Relaxed structures from a DFT study of an N dangling bond (backed by two Si and one Ga) near the interface of Si3N4 on the polar faces of Al0.25Ga0.75N

They can include metastable forms and reference structures, such as a clean host or a free molecule. Learned potentials proposed many of the starting structures, and made any amorphous part.

A reaction's end (Al20Ga55H22N146Si50, charge +1), relaxed in r2SCAN:
293
Lattice="11.4786 0 0 -0.4415 11.4701 0 -0.3003 -0.2072 23.7841" pbc="T T T"
H 7.276 10.315 0.023
N 10.197 1.202 0.476
N 0.043 6.634 0.543
N 9.174 4.41 0.683
N 6.991 1.982 0.785
N 3.833 2.717 0.837
N 0.75 3.524 0.841
N 6.09 5.028 0.77
N 2.127 8.9 0.841
N 10.563 9.683 0.821
N 4.304 11.082 0.781
N 1.637 0.419 0.946
N 3.102 5.807 0.949
N 8.304 7.372 0.922
N 5.245 8.044 0.913
N 7.469 10.424 1.008
Ga 8.742 2.499 1.242
Ga 10.141 7.86 1.332
Al 9.251 10.97 1.313
Ga 6.537 0.279 1.425
Ga 3.359 0.896 1.439
Al 0.406 1.68 1.355
Ga 5.689 3.19 1.399
Ga 10.952 4.874 1.401
Ga 7.836 5.573 1.447
Ga 1.793 7.051 1.374
Al 0.841 10.19 1.412
Ga 2.579 4.099 1.458
Al 4.765 6.271 1.451
Ga 6.988 8.633 1.545
Ga 3.903 9.332 1.497
N 9.229 10.938 3.234
N 0.36 1.755 3.272
N 8.792 2.515 3.254
N 10.967 4.846 3.313
N 10.104 7.844 3.294
N 0.863 10.078 3.325
N 6.529 0.206 3.374
N 3.493 0.955 3.387
N 5.664 3.321 3.359
N 2.578 4.056 3.406
N 7.827 5.548 3.371
N 4.827 6.33 3.375
N 1.737 7.114 3.374
N 3.899 9.321 3.424
N 6.95 8.614 3.455
Ga 1.686 0.446 3.917
Ga 10.1 1.242 3.94
Ga 7 2.014 3.928
Ga 9.205 4.286 3.948
Al 3.043 5.829 3.92
Ga 10.55 9.65 3.927
Ga 3.904 2.754 3.986
Ga 0.806 3.518 3.964
Al 6.089 5.056 3.972
Ga -0.03 6.61 3.988
Ga 8.335 7.343 3.975
Al 5.218 8.079 4.014
Al 2.139 8.857 3.995
Ga 7.458 10.435 3.968
Ga 4.346 11.145 4.033
N 1.698 0.46 5.896
N 10.102 1.227 5.897
N 6.992 1.956 5.904
N 3.898 2.749 5.933
N 0.778 3.542 5.923
N 9.257 4.298 5.902
N 6.109 5.041 5.86
N 3 5.843 5.85
N -0.027 6.558 5.943
N 8.339 7.36 5.917
N 5.194 8.13 5.9
N 2.166 8.853 5.901
N 10.54 9.652 5.884
N 7.426 10.454 5.926
N 4.372 11.13 5.99
Al 6.551 0.213 6.528
Ga 8.766 2.497 6.508
Ga 5.673 3.256 6.528
Ga 2.572 4.05 6.517
Al 10.987 4.801 6.518
Ga 7.878 5.554 6.488
Ga 4.775 6.316 6.509
Al 1.724 7.095 6.487
Ga 10.12 7.874 6.525
Ga 6.981 8.643 6.501
Al 3.894 9.368 6.521
Ga 0.835 10.147 6.548
Ga 9.216 10.916 6.538
Ga 3.456 0.963 6.562
Ga 0.389 1.737 6.556
N 6.542 0.213 8.44
N 10.998 4.789 8.418
N 7.833 5.549 8.43
N 1.731 7.096 8.381
N 3.923 9.331 8.418
N 3.429 0.999 8.535
N 0.425 1.697 8.537
N 8.763 2.498 8.456
N 5.636 3.279 8.493
N 2.615 4.003 8.485
N 4.829 6.31 8.474
N 10.114 7.911 8.474
N 6.95 8.623 8.46
N 0.851 10.194 8.53
N 9.218 10.915 8.497
Ga 9.207 4.307 9.018
Al 6.112 5.028 9.036
Ga -0.032 6.6 9.02
Ga 8.329 7.349 8.992
Al 5.216 8.084 9.008
Ga 10.095 1.236 9.107
Ga 6.987 1.997 9.088
Al 3.903 2.756 9.098
Ga 0.846 3.515 9.127
Ga 3.021 5.811 9.08
Ga 2.154 8.857 9.109
Ga 7.437 10.414 9.071
Ga 4.316 11.134 9.064
Al 1.726 0.455 9.174
Ga 10.565 9.693 9.185
N 9.202 4.31 10.947
N 6.135 4.999 10.935
N -0.012 6.643 10.948
N 8.356 7.366 10.917
N 5.205 8.077 10.909
N 3.908 2.765 11.007
N 2.965 5.839 11.034
N 4.277 11.047 11.02
N 1.707 0.459 11.12
N 10.076 1.294 11.058
N 7.047 1.975 11.065
N 0.82 3.495 11.133
N 2.183 8.806 11.083
N 7.441 10.401 11.057
N 10.565 9.756 11.216
Ga 6.985 8.575 11.437
Ga 10.973 4.866 11.521
Ga 4.78 6.255 11.531
Ga 6.481 0.167 11.601
Al 8.792 2.577 11.576
Ga 5.68 3.229 11.624
Ga 7.869 5.603 11.557
Ga 10.112 7.901 11.593
Al 3.926 9.265 11.599
Ga 3.501 0.974 11.694
Al 0.357 1.712 11.663
Al 1.674 7.071 11.673
Ga 2.6 4.057 11.78
Ga 9.144 11.031 11.759
Ga 0.949 10.117 11.874
H 0.222 1.518 13.239
H 3.896 1.174 13.316
N 6.119 -0.007 13.435
N 8.935 2.969 13.378
N 10.788 5.21 13.449
N 5.016 6.08 13.436
N 6.963 8.242 13.423
N 8.059 5.784 13.491
N 1.398 7.152 13.548
N 10.004 7.821 13.494
N 4.053 8.683 13.561
N 5.568 3.152 13.703
N 2.943 4.273 13.655
N 9.008 0.035 13.832
H 6.966 9.19 13.792
N 1.572 9.838 13.821
H 6.537 3.382 13.948
H -0.03 4.535 13.873
Si 9.145 4.579 13.93
Si 8.452 7.37 14.033
H 4.263 9.612 13.966
Si -0.201 6.838 14.121
Si 5.398 7.562 14.077
Si 4.547 4.627 14.208
H 0.432 2.657 14.295
Si 2.364 8.35 14.328
Si 5.497 1.336 14.394
H 9.315 11.024 14.387
Si 8.819 1.777 14.583
Si 6.955 11.302 14.55
N 0.541 3.399 15
Si 2.164 3.9 15.121
Si 0.883 10.613 15.112
N 7.219 1.459 15.152
N 1.51 0.816 15.374
N 10.657 10.656 15.534
N 9.197 4.335 15.597
N 3.37 2.733 15.698
N 8.457 7.871 15.707
N 4.629 0.442 15.762
N 10.081 1.855 15.779
N 5.681 7.67 15.756
N 6.59 10.176 15.764
N 4.705 4.833 15.935
N -0.387 6.799 15.868
Si 10.612 3.472 16.033
N 2.8 8.049 16.008
Si -0.117 0.818 16.141
Si 3.005 1.177 16.15
H 9.019 5.111 16.221
N 1.945 5.258 16.244
Si 7.033 8.594 16.326
N 1.274 10.028 16.749
Si 4.535 3.342 16.838
Si 9.808 7.594 16.759
Si 4.356 7.93 16.766
Si 5.247 10.864 16.779
H 6.409 2.059 16.911
Si 0.498 5.756 17.012
Si 3.439 5.392 17.053
Si -0.377 10.21 17.157
N 4.236 9.573 17.391
N 11.068 4.22 17.471
Si 2.493 9.171 17.462
N 5.686 2.355 17.574
H 6.807 6.051 17.695
N 2.577 1.359 17.792
N 10.289 8.926 17.795
N -0.156 0.325 17.862
N 9.39 6.441 17.94
N 6.84 0.113 18.02
N 3.487 4.003 18.047
N 4.055 6.697 17.952
N 7.078 8.769 18.019
H 2.017 0.626 18.201
N 0.601 6.756 18.442
H 8.736 2.148 18.517
Si 7.922 5.995 18.655
Si 7.364 10.367 18.746
Si 2.664 2.737 18.799
Si 10.058 3.891 18.916
Si 5.905 1.279 19.008
N 9.639 2.212 18.982
N 8.352 4.433 19.197
Si 10.563 6.516 19.229
N 2.1 8.853 19.192
Si 10.355 0.692 19.286
N 8.97 10.678 19.362
Si 10.102 9.302 19.505
Si 6.495 8.126 19.591
Si 4.271 6.276 19.683
N 4.972 -0.062 19.809
N 1.292 3.032 19.826
Si 1.6 7.272 19.801
N 10.927 4.984 19.935
N 3.812 2.304 19.976
N 5.421 4.904 20.016
N 2.56 5.862 20.127
N 7.495 6.864 20.107
N 4.885 7.925 20.128
N 6.398 2.478 20.226
N 9.894 7.774 20.172
N 6.633 9.758 20.179
Si 7.11 4.045 20.298
N 2.136 0.324 20.365
Si 1.711 10.07 20.441
Si 1.121 4.657 20.476
N -0.035 9.894 20.453
Si 4.892 3.372 20.614
Si 3.77 0.744 20.654
Si 4.773 9.742 20.665
Si 1.122 1.6 20.914
N 10.982 0.939 21
H -0.394 10.709 20.97
Si 8.694 7.377 21.331
N 0.701 7.373 21.416
H 0.16 8.237 21.377
N 3.131 9.882 21.533
Si 7.256 10.1 21.78
N 8.362 0.288 22.017
N 7.346 4.323 22.036
N 0.772 4.833 22.188
N 9.545 6.033 22.22
N 8.203 8.752 22.178
N 4.069 0.946 22.332
N 4.506 3.65 22.269
N 5.524 10.151 22.265
H 7.558 0.835 22.351
Si 9.802 1.26 22.381
N 1.665 2.3 22.398
N 10.106 3.04 22.38
H 5.471 6.143 22.396
Si -0.164 6.246 22.508
Si 8.956 4.407 22.692
Si 5.763 4.753 22.801
Si 4.045 10.832 22.817
Si 3.421 2.416 22.901
Si 0.368 3.353 22.902
H 1.903 8.674 23.604
H 10.212 9.453 23.581
H 7.945 7.322 23.695
H 4.975 7.896 23.676

A reaction's end (Al20Ga55H22N146Si50, charge +1), relaxed in r2SCAN:
293
Lattice="11.4786 0 0 -0.4415 11.4701 0 -0.3003 -0.2072 23.7841" pbc="T T T"
H 7.266 10.314 0.015
N 10.198 1.202 0.472
N 0.04 6.632 0.538
N 9.173 4.409 0.677
N 6.989 1.981 0.776
N 3.834 2.717 0.833
N 0.749 3.523 0.838
N 6.088 5.027 0.762
N 2.125 8.9 0.833
N 10.561 9.682 0.812
N 4.303 11.082 0.773
N 8.301 7.371 0.914
N 5.242 8.043 0.902
N 1.637 0.422 0.952
N 3.095 5.805 0.958
N 7.466 10.423 0.999
Ga 8.74 2.499 1.245
Ga 10.134 7.861 1.331
Al 9.246 10.968 1.31
Ga 6.538 0.278 1.426
Ga 3.367 0.896 1.443
Al 0.396 1.685 1.358
Ga 5.691 3.19 1.401
Ga 10.947 4.874 1.403
Ga 7.835 5.574 1.446
Al 4.772 6.273 1.449
Ga 1.78 7.058 1.379
Al 0.836 10.183 1.41
Ga 2.573 4.087 1.462
Ga 6.986 8.633 1.542
Ga 3.901 9.332 1.493
N 8.788 2.515 3.248
N 9.225 10.937 3.225
N 0.357 1.754 3.268
N 10.962 4.845 3.311
N 10.101 7.842 3.287
N 0.859 10.078 3.316
N 6.525 0.207 3.368
N 3.487 0.955 3.382
N 5.661 3.32 3.354
N 2.575 4.059 3.402
N 7.822 5.547 3.365
N 4.819 6.327 3.366
N 1.735 7.111 3.366
N 6.945 8.612 3.447
N 3.895 9.321 3.416
Ga 1.681 0.445 3.928
Ga 10.094 1.239 3.941
Ga 6.996 2.012 3.937
Al 3.04 5.829 3.933
Ga 10.543 9.65 3.929
Ga 3.903 2.754 3.991
Ga 0.801 3.518 3.969
Ga 9.198 4.286 3.953
Al 6.085 5.056 3.975
Ga -0.038 6.609 3.993
Ga 8.33 7.343 3.978
Al 5.214 8.079 4.014
Al 2.136 8.858 3.996
Ga 7.454 10.433 3.969
Ga 4.343 11.143 4.035
N 1.69 0.459 5.894
N 10.094 1.226 5.89
N 6.985 1.957 5.903
N 3.892 2.75 5.93
N 0.772 3.543 5.92
N 9.249 4.298 5.9
N 6.102 5.042 5.858
N 2.995 5.842 5.853
N -0.033 6.558 5.941
N 8.333 7.359 5.911
N 5.188 8.127 5.892
N 2.16 8.851 5.896
N 10.532 9.651 5.877
N 7.419 10.455 5.918
N 4.366 11.128 5.984
Al 6.545 0.21 6.534
Ga 8.76 2.496 6.516
Ga 5.667 3.258 6.537
Ga 2.566 4.049 6.527
Al 10.979 4.801 6.523
Ga 7.871 5.556 6.498
Ga 4.772 6.319 6.521
Al 1.717 7.095 6.495
Ga 10.11 7.875 6.535
Ga 6.974 8.643 6.506
Al 3.89 9.364 6.525
Ga 9.208 10.915 6.544
Ga 3.45 0.961 6.565
Ga 0.379 1.736 6.561
Ga 0.825 10.142 6.552
N 6.533 0.212 8.436
N 10.988 4.789 8.419
N 7.823 5.551 8.434
N 1.723 7.092 8.385
N 6.942 8.624 8.448
N 3.918 9.327 8.415
N 3.418 0.998 8.527
N 0.412 1.699 8.528
N 8.756 2.498 8.456
N 5.626 3.281 8.495
N 2.608 4.003 8.489
N 4.824 6.312 8.481
N 10.103 7.912 8.476
N 0.839 10.187 8.523
N 9.208 10.914 8.491
Ga 9.195 4.306 9.029
Al 6.105 5.029 9.05
Ga -0.045 6.602 9.026
Ga 8.311 7.359 9.013
Al 5.22 8.09 9.028
Ga 10.083 1.227 9.126
Ga 6.98 1.993 9.09
Al 3.894 2.751 9.104
Ga 0.835 3.513 9.131
Ga 3.018 5.812 9.088
Ga 2.147 8.857 9.11
Ga 7.429 10.408 9.095
Ga 4.308 11.132 9.067
Al 1.71 0.45 9.165
Ga 10.548 9.699 9.204
N 8.339 7.378 10.924
N 5.206 8.081 10.918
N 3.899 2.759 11.011
N 9.188 4.31 10.952
N 6.127 4.997 10.95
N 2.966 5.836 11.047
N -0.021 6.639 10.951
N 7.426 10.41 11.046
N 4.256 11.047 11.009
N 1.674 0.448 11.084
N 10.07 1.295 11.061
N 7.034 1.979 11.062
N 0.818 3.497 11.137
N 2.173 8.801 11.083
N 10.544 9.758 11.218
Ga 10.958 4.864 11.523
Ga 4.787 6.271 11.545
Ga 6.467 0.167 11.588
Al 8.785 2.569 11.588
Ga 5.67 3.22 11.617
Ga 7.863 5.619 11.577
Ga 10.094 7.908 11.591
Ga 6.983 8.604 11.552
Al 3.922 9.266 11.596
Ga 3.456 0.954 11.717
Al 0.344 1.703 11.65
Al 1.664 7.068 11.667
Ga 2.604 4.049 11.762
Ga 0.923 10.115 11.851
Ga 9.113 11.041 11.868
H 0.256 1.535 13.238
H 3.603 1.11 13.287
N 6.049 0.044 13.423
N 8.92 2.963 13.389
N 6.973 8.288 13.448
N 10.779 5.204 13.453
N 8.065 5.786 13.504
N 5.015 6.103 13.457
N 9.991 7.801 13.488
N 1.403 7.13 13.553
N 4.061 8.684 13.559
N 8.924 0.068 13.672
N 2.977 4.289 13.681
N 5.582 3.138 13.759
N 1.575 9.809 13.82
H 6.566 3.38 13.94
H -0.037 4.528 13.864
Si 9.133 4.566 13.945
Si 8.393 7.435 14.009
Si 5.492 7.625 14.044
H 4.26 9.62 13.953
Si -0.218 6.832 14.117
Si 4.597 4.648 14.232
H 0.454 2.666 14.288
Si 2.388 8.335 14.312
Si 6.982 11.171 14.422
Si 5.654 1.356 14.481
Si 8.863 1.645 14.48
N 0.547 3.41 14.997
Si 2.145 3.939 15.142
Si 0.904 10.591 15.114
N 7.276 1.365 15.169
N 1.525 0.804 15.364
N 9.199 4.343 15.616
N 10.706 10.613 15.557
N 10.099 1.838 15.725
N 3.335 2.779 15.723
N 8.47 7.888 15.713
N 6.497 10.15 15.712
N 4.651 0.502 15.774
N 5.698 7.625 15.758
N -0.38 6.808 15.873
Si 10.599 3.451 16.019
N 4.718 4.845 15.96
N 2.818 8.034 16.009
Si -0.133 0.78 16.1
Si 3.018 1.183 16.117
H 9.077 5.151 16.211
N 1.949 5.28 16.259
Si 7.026 8.602 16.279
H 8.744 10.838 16.587
Si 4.384 7.92 16.748
Si 5.264 10.87 16.75
Si 9.813 7.615 16.753
N 1.335 10.049 16.767
H 8.792 -0.061 16.853
H 6.432 2.081 16.93
Si 4.546 3.362 16.853
Si 0.482 5.76 17.012
Si 3.443 5.41 17.067
Si -0.317 10.209 17.174
N 4.247 9.574 17.371
N 11.074 4.208 17.463
Si 2.525 9.161 17.474
N 5.69 2.366 17.579
H 6.819 6.049 17.682
N 2.579 1.368 17.772
N 10.334 8.928 17.812
N -0.115 0.333 17.869
N 9.407 6.454 17.942
N 6.829 0.116 18.023
N 4.06 6.71 17.963
N 7.086 8.786 17.994
H 1.865 0.713 18.076
N 3.491 4.013 18.057
N 0.612 6.747 18.452
H 8.712 2.147 18.588
Si 7.935 5.997 18.639
Si 7.38 10.371 18.73
Si 2.67 2.736 18.797
Si 10.065 3.886 18.899
Si 5.901 1.272 19.009
N 9.649 2.207 18.978
N 8.362 4.435 19.192
Si 10.569 6.522 19.232
N 2.116 8.845 19.2
Si 10.374 0.687 19.279
N 8.983 10.679 19.384
Si 10.115 9.308 19.509
Si 6.51 8.137 19.563
Si 4.285 6.284 19.686
N 4.978 -0.072 19.811
N 1.31 3.03 19.833
Si 1.611 7.267 19.805
N 10.938 4.979 19.928
N 3.837 2.292 19.951
N 5.431 4.905 20.012
N 2.574 5.86 20.134
N 7.505 6.871 20.091
N 4.903 7.93 20.125
N 6.409 2.48 20.218
N 9.903 7.779 20.181
N 6.646 9.763 20.169
Si 7.119 4.051 20.292
N 2.144 0.325 20.355
Si 1.722 10.069 20.439
Si 1.131 4.656 20.476
N -0.02 9.89 20.467
Si 3.775 0.739 20.648
Si 4.902 3.371 20.607
Si 4.788 9.737 20.663
Si 1.128 1.594 20.915
N 10.992 0.936 21.004
H -0.38 10.702 20.986
Si 8.693 7.376 21.327
N 0.706 7.366 21.417
H 0.174 8.237 21.381
N 3.139 9.882 21.532
Si 7.266 10.1 21.77
N 8.367 0.288 22.017
N 7.348 4.323 22.03
N 0.777 4.83 22.187
N 9.548 6.027 22.211
N 8.203 8.747 22.177
N 4.075 0.947 22.325
N 4.505 3.648 22.259
N 5.534 10.152 22.26
H 7.569 0.824 22.381
Si 9.808 1.258 22.378
N 1.669 2.294 22.4
N 10.11 3.038 22.376
H 5.468 6.14 22.387
Si -0.163 6.242 22.507
Si 8.958 4.404 22.69
Si 5.765 4.752 22.795
Si 4.053 10.832 22.812
Si 3.425 2.414 22.9
Si 0.368 3.35 22.9
H 1.901 8.67 23.595
H 10.206 9.45 23.572
H 7.941 7.323 23.687
H 4.974 7.897 23.666

A reaction's end (Al20Ga55H22N146Si50, charge +1), relaxed in r2SCAN:
293
Lattice="11.4786 0 0 -0.4415 11.4701 0 -0.3003 -0.2072 23.7841" pbc="T T T"
H 7.278 10.319 0.022
N 10.195 1.201 0.48
N 0.04 6.631 0.543
N 9.173 4.407 0.685
N 6.99 1.981 0.786
N 3.83 2.715 0.838
N 0.748 3.521 0.843
N 6.086 5.026 0.767
N 2.123 8.899 0.839
N 10.561 9.682 0.822
N 4.302 11.082 0.779
N 8.301 7.37 0.919
N 5.242 8.043 0.907
N 1.633 0.418 0.952
N 3.099 5.804 0.952
N 7.468 10.423 1.008
Ga 8.741 2.497 1.242
Ga 10.137 7.857 1.326
Al 9.249 10.969 1.313
Ga 6.535 0.278 1.421
Ga 3.358 0.894 1.439
Al 0.402 1.68 1.357
Ga 5.687 3.189 1.396
Ga 10.95 4.872 1.401
Ga 7.832 5.571 1.443
Al 4.762 6.27 1.447
Ga 1.789 7.05 1.371
Al 0.838 10.188 1.412
Ga 2.576 4.096 1.457
Ga 6.985 8.632 1.538
Ga 3.9 9.33 1.491
N 9.227 10.939 3.236
N 0.356 1.754 3.278
N 8.791 2.512 3.257
N 10.965 4.843 3.316
N 10.102 7.841 3.289
N 0.86 10.077 3.327
N 6.526 0.205 3.37
N 3.489 0.953 3.389
N 5.661 3.32 3.356
N 2.573 4.054 3.409
N 7.824 5.546 3.368
N 4.825 6.328 3.37
N 1.734 7.112 3.37
N 6.948 8.612 3.449
N 3.897 9.319 3.418
Ga 1.682 0.445 3.918
Ga 10.097 1.241 3.944
Ga 6.996 2.012 3.924
Ga 9.2 4.286 3.946
Al 3.042 5.829 3.915
Ga 10.546 9.646 3.923
Ga 3.903 2.753 3.982
Ga 0.803 3.516 3.967
Al 6.087 5.056 3.969
Ga -0.033 6.61 3.985
Ga 8.331 7.341 3.97
Al 5.216 8.077 4.008
Al 2.138 8.854 3.99
Ga 7.454 10.432 3.962
Ga 4.344 11.14 4.027
N 3 5.843 5.846
N 1.692 0.46 5.907
N 10.1 1.226 5.91
N 6.988 1.955 5.901
N 3.898 2.748 5.929
N 0.775 3.539 5.936
N 9.251 4.299 5.901
N 6.107 5.041 5.858
N -0.03 6.557 5.94
N 8.336 7.358 5.91
N 5.192 8.127 5.891
N 2.166 8.849 5.895
N 10.536 9.648 5.879
N 7.422 10.453 5.919
N 4.371 11.126 5.984
Al 6.549 0.211 6.524
Ga 8.756 2.501 6.503
Ga 5.672 3.258 6.527
Ga 2.578 4.053 6.509
Al 10.979 4.805 6.512
Ga 7.872 5.557 6.491
Ga 4.776 6.318 6.51
Al 1.723 7.092 6.484
Ga 10.112 7.869 6.524
Ga 6.976 8.64 6.496
Al 3.895 9.362 6.518
Ga 0.832 10.135 6.537
Ga 9.209 10.906 6.531
Ga 3.462 0.961 6.552
Ga 0.386 1.735 6.564
N 6.541 0.213 8.434
N 10.987 4.797 8.414
N 7.827 5.551 8.431
N 1.729 7.09 8.378
N 6.946 8.62 8.445
N 3.924 9.325 8.412
N 3.433 0.997 8.522
N 8.751 2.504 8.454
N 5.632 3.282 8.491
N 2.622 4.008 8.478
N 4.831 6.313 8.474
N 10.106 7.908 8.47
N 0.848 10.176 8.516
N 9.209 10.902 8.492
N 0.418 1.698 8.601
Ga 9.196 4.314 9.026
Al 6.108 5.03 9.047
Ga -0.037 6.61 9.022
Ga 8.314 7.356 9.01
Al 5.224 8.086 9.025
Al 1.75 0.419 9.136
Ga 10.047 1.22 9.075
Ga 6.973 1.996 9.089
Al 3.904 2.753 9.098
Ga 0.853 3.561 9.089
Ga 3.03 5.818 9.085
Ga 2.161 8.846 9.106
Ga 7.421 10.397 9.078
Ga 4.319 11.126 9.06
Ga 10.561 9.683 9.182
N 6.13 4.997 10.944
N -0.013 6.641 10.947
N 8.344 7.377 10.921
N 5.211 8.085 10.914
N 3.904 2.758 11.001
N 9.197 4.308 10.951
N 2.968 5.838 11.035
N 7.426 10.407 11.044
N 4.263 11.046 11.005
N 1.691 0.436 11.089
N 10.065 1.283 11.061
N 7.044 1.979 11.065
N 0.825 3.509 11.132
N 2.182 8.8 11.078
N 10.559 9.749 11.208
Al 0.372 1.719 11.258
Ga 10.957 4.879 11.528
Ga 6.464 0.167 11.592
Al 8.78 2.583 11.581
Ga 5.673 3.229 11.631
Ga 7.858 5.619 11.584
Ga 4.787 6.273 11.557
Ga 10.095 7.891 11.603
Ga 6.981 8.587 11.562
Al 3.931 9.264 11.608
Ga 3.49 0.964 11.712
Al 1.674 7.064 11.679
Ga 2.625 4.062 11.786
Ga 9.12 10.993 11.755
Ga 0.941 10.082 11.872
H -0.191 1.392 13.158
H 3.638 1.103 13.286
N 6.095 0.031 13.425
H 0.522 1.197 13.351
N 8.985 2.933 13.386
N 6.98 8.282 13.449
N 10.797 5.205 13.453
N 8.078 5.764 13.499
N 5.011 6.114 13.454
N 1.394 7.152 13.549
N 9.99 7.819 13.495
N 4.056 8.698 13.557
N 5.576 3.142 13.732
N 2.955 4.284 13.657
N 9.029 -0.004 13.806
N 1.563 9.83 13.818
H 6.546 3.401 13.946
H -0.008 4.544 13.87
Si 9.157 4.566 13.937
Si 8.393 7.415 14.011
Si 5.488 7.623 14.047
H 4.257 9.631 13.955
Si -0.214 6.848 14.122
Si 4.559 4.664 14.216
Si 2.384 8.342 14.321
H 0.473 2.652 14.373
H 9.311 10.958 14.368
Si 5.621 1.356 14.469
Si 6.956 11.183 14.486
Si 8.838 1.726 14.582
N 0.558 3.421 15.017
Si 2.185 3.926 15.13
Si 0.893 10.594 15.122
N 7.269 1.389 15.157
N 1.507 0.817 15.334
N 10.668 10.645 15.547
N 9.197 4.313 15.604
N 3.364 2.746 15.705
N 8.462 7.858 15.716
N 4.657 0.474 15.768
N 10.117 1.841 15.756
N 5.685 7.661 15.756
N 6.587 10.181 15.788
N 4.705 4.84 15.947
N -0.386 6.796 15.872
Si 10.614 3.468 16.045
N 2.802 8.056 16.01
Si 3.016 1.184 16.13
Si -0.108 0.799 16.167
H 9.017 5.102 16.212
N 1.952 5.272 16.25
Si 7.033 8.591 16.302
Si 4.534 3.349 16.844
Si 9.8 7.584 16.757
Si 4.369 7.934 16.753
N 1.292 10.047 16.76
Si 5.268 10.87 16.785
H 6.434 2.085 16.943
Si 0.5 5.763 17.015
Si 3.444 5.403 17.063
Si -0.364 10.194 17.17
N 4.243 9.582 17.387
N 11.075 4.216 17.478
Si 2.511 9.173 17.463
N 5.692 2.373 17.586
H 6.811 6.043 17.694
N 2.573 1.359 17.772
N 10.3 8.913 17.803
N -0.148 0.314 17.874
N 9.397 6.432 17.947
N 6.848 0.127 18.035
N 4.055 6.709 17.957
N 7.08 8.771 18.012
N 3.484 4.008 18.053
H 2.064 0.605 18.207
N 0.604 6.753 18.448
H 8.717 2.146 18.567
Si 7.925 5.991 18.655
Si 7.366 10.364 18.742
Si 2.663 2.734 18.791
Si 10.059 3.889 18.92
Si 5.904 1.281 19.018
N 9.645 2.208 18.977
N 8.353 4.427 19.204
Si 10.565 6.514 19.234
N 2.103 8.854 19.193
Si 10.355 0.686 19.293
N 8.974 10.673 19.364
Si 10.104 9.296 19.509
Si 6.499 8.127 19.579
Si 4.273 6.282 19.684
N 4.973 -0.066 19.812
N 1.296 3.029 19.828
Si 1.603 7.271 19.802
N 10.93 4.98 19.94
N 3.817 2.296 19.964
N 5.421 4.904 20.019
N 2.563 5.863 20.133
N 7.495 6.863 20.106
N 4.89 7.927 20.131
N 6.398 2.478 20.236
N 9.896 7.771 20.179
N 6.637 9.757 20.179
Si 7.107 4.047 20.302
N 2.137 0.322 20.36
Si 1.714 10.066 20.442
Si 1.126 4.656 20.477
N -0.032 9.89 20.458
Si 4.889 3.371 20.611
Si 3.77 0.741 20.654
Si 4.778 9.737 20.664
Si 1.123 1.597 20.914
N 10.984 0.936 21.005
H -0.392 10.703 20.977
Si 8.69 7.373 21.331
N 0.703 7.37 21.42
H 0.161 8.234 21.381
N 3.132 9.88 21.535
Si 7.257 10.096 21.778
N 8.364 0.286 22.017
N 7.343 4.324 22.04
N 0.774 4.83 22.19
N 9.544 6.03 22.222
N 8.203 8.749 22.181
H 7.558 0.832 22.346
N 4.067 0.945 22.331
N 4.499 3.649 22.267
N 5.526 10.15 22.266
Si 9.802 1.258 22.381
N 1.663 2.295 22.4
N 10.104 3.037 22.382
H 5.464 6.143 22.395
Si -0.164 6.242 22.506
Si 8.954 4.406 22.693
Si 5.758 4.753 22.797
Si 4.045 10.831 22.814
Si 3.418 2.414 22.901
Si 0.366 3.35 22.902
H 1.897 8.674 23.601
H 10.208 9.454 23.581
H 7.943 7.321 23.691
H 4.972 7.894 23.67
